Relaxed crystal structures

Fe6Ni16Si7 (Fm-3m), relaxed in r2SCAN:
{"group": "Fm-3m", "cell": {"a": 10.942}, "sites": [["Fe", "24e", 0.1959, 0, 0], ["Ni", "32f", 0.163, 0.163, 0.163], ["Ni", "32f", 0.3823, 0.3823, 0.3823], ["Si", "4b", 0.5, 0.5, 0.5], ["Si", "24d", 0, 0.25, 0.25]]}

V2Ni3Si (P63/mmc), relaxed in r2SCAN:
{"group": "P6_3/mmc", "cell": {"a": 4.711, "c": 7.283}, "sites": [["V", "4f", "1/3", "2/3", 0.0674], ["Ni", "6h", 0.8297, 0.6594, 0.25], ["Si", "2a", 0, 0, 0]]}

FeNi6Si (Fm-3m), relaxed in r2SCAN:
{"group": "Fm-3m", "cell": {"a": 6.985}, "sites": [["Fe", "4a", 0, 0, 0], ["Si", "4b", 0.5, 0.5, 0.5], ["Ni", "24d", 0, 0.25, 0.25]]}

FeNi5Si (P4/mmm), relaxed in r2SCAN:
{"group": "P4/mmm", "cell": {"a": 3.577, "c": 6.231}, "sites": [["Ni", "1a", 0, 0, 0], ["Ni", "4i", 0, 0.5, 0.2775], ["Fe", "1c", 0.5, 0.5, 0], ["Si", "1b", 0, 0, 0.5]]}

FeNi6Si (P4/mmm), relaxed in r2SCAN:
{"group": "P4/mmm", "cell": {"a": 3.499, "c": 6.957}, "sites": [["Fe", "1a", 0, 0, 0], ["Si", "1b", 0, 0, 0.5], ["Ni", "1c", 0.5, 0.5, 0], ["Ni", "1d", 0.5, 0.5, 0.5], ["Ni", "4i", 0, 0.5, 0.2533]]}

Ni9Si (Cmmm), relaxed in r2SCAN:
{"group": "Cmmm", "cell": {"a": 3.487, "b": 17.289, "c": 3.484}, "sites": [["Ni", "2a", 0, 0, 0], ["Ni", "4j", 0, 0.0992, 0.5], ["Ni", "4i", 0, 0.4015, 0], ["Ni", "4i", 0, 0.1995, 0], ["Ni", "4j", 0, 0.2987, 0.5], ["Si", "2c", 0.5, 0, 0.5]]}
